Relaxed crystal structures

La4As3 (I-43d), relaxed in PBEsol:
{"group": "I-43d", "cell": {"a": 9.083}, "sites": [["La", "16c", 0.0687, 0.0687, 0.0687], ["As", "12a", 0.375, 0, 0.25]]}

Y4Sb3 (I-43d), no spin, relaxed in r2SCAN:
{"group": "I-43d", "cell": {"a": 9.201}, "sites": [["Y", "16c", 0.0716, 0.0716, 0.0716], ["Sb", "12a", 0.375, 0, 0.25]]}
